Relaxed structures: I4/mmm MoSi2(001) on P63/mmc MnSb(10-10)

9 cells of MoSi2(001) on 4 of MnSb(10-10), with [210] along [1-21-3]; the film is strained by +4.5% and −1.2% in the plane and −0.1% along its normal. The learned potential PET-MAD placed the film on the substrate, for up to three pairs of terminations. DFT then relaxed up to 6 Å on each side of the interface, with the rest of the substrate held and the rest of the film rigid, and the same atoms of each slab alone.

The strained slab of I4/mmm MoSi2(001) alone (27 Mo and 54 Si atoms), relaxed in r2SCAN+rVV10:
81
Lattice="4.1246 5.7632 0 -12.374 5.7632 0 0 0 24" pbc="T T F"
Si -0.95 3.686 6.962
Si -4.158 4.326 6.962
Si -7.366 4.967 6.962
Si -10.574 5.607 6.962
Si 2.716 6.247 6.962
Si -0.492 6.888 6.962
Si -3.7 7.528 6.962
Si -6.908 8.168 6.962
Si -10.116 8.809 6.962
Mo 0.425 1.765 8.131
Mo -2.783 2.405 8.131
Mo -5.991 3.046 8.131
Mo 0.883 4.967 8.131
Mo -2.325 5.607 8.131
Mo -5.533 6.247 8.131
Mo -8.741 6.888 8.131
Mo -5.075 9.449 8.131
Mo -8.283 10.089 8.131
Si -0.95 3.686 9.428
Si -4.158 4.326 9.428
Si -7.366 4.966 9.428
Si -10.574 5.607 9.428
Si 2.716 6.247 9.428
Si -0.492 6.887 9.428
Si -3.7 7.528 9.428
Si -6.908 8.168 9.428
Si -10.116 8.809 9.428
Si 0.425 1.764 10.713
Si -2.783 2.405 10.713
Si -5.991 3.045 10.713
Si 0.883 4.966 10.713
Si -2.325 5.607 10.713
Si -5.533 6.247 10.713
Si -8.741 6.887 10.713
Si -5.075 9.449 10.713
Si -8.283 10.089 10.713
Mo -0.95 3.685 12.004
Mo -4.158 4.325 12.004
Mo -7.366 4.966 12.004
Mo -10.574 5.606 12.004
Mo 2.717 6.246 12.004
Mo -0.491 6.887 12.004
Mo -3.7 7.527 12.004
Mo -6.908 8.168 12.004
Mo -10.116 8.808 12.004
Si 0.425 1.765 13.276
Si -2.783 2.406 13.276
Si -5.991 3.046 13.276
Si 0.884 4.967 13.276
Si -2.325 5.608 13.276
Si -5.533 6.248 13.276
Si -8.741 6.888 13.276
Si -5.074 9.45 13.276
Si -8.282 10.09 13.276
Si -0.946 3.687 14.566
Si -4.154 4.327 14.566
Si -7.362 4.968 14.566
Si -10.57 5.608 14.566
Si 2.72 6.249 14.566
Si -0.488 6.889 14.566
Si -3.696 7.529 14.566
Si -6.904 8.17 14.566
Si -10.112 8.81 14.566
Mo 0.43 1.765 15.827
Mo -2.778 2.405 15.827
Mo -5.987 3.046 15.827
Mo 0.888 4.967 15.827
Mo -2.32 5.607 15.827
Mo -5.528 6.247 15.827
Mo -8.736 6.888 15.827
Mo -5.07 9.449 15.827
Mo -8.278 10.089 15.827
Si -0.944 3.686 17.045
Si -4.152 4.326 17.045
Si -7.36 4.967 17.045
Si -10.568 5.607 17.045
Si 2.723 6.247 17.045
Si -0.486 6.888 17.045
Si -3.694 7.528 17.045
Si -6.902 8.168 17.045
Si -10.11 8.809 17.045
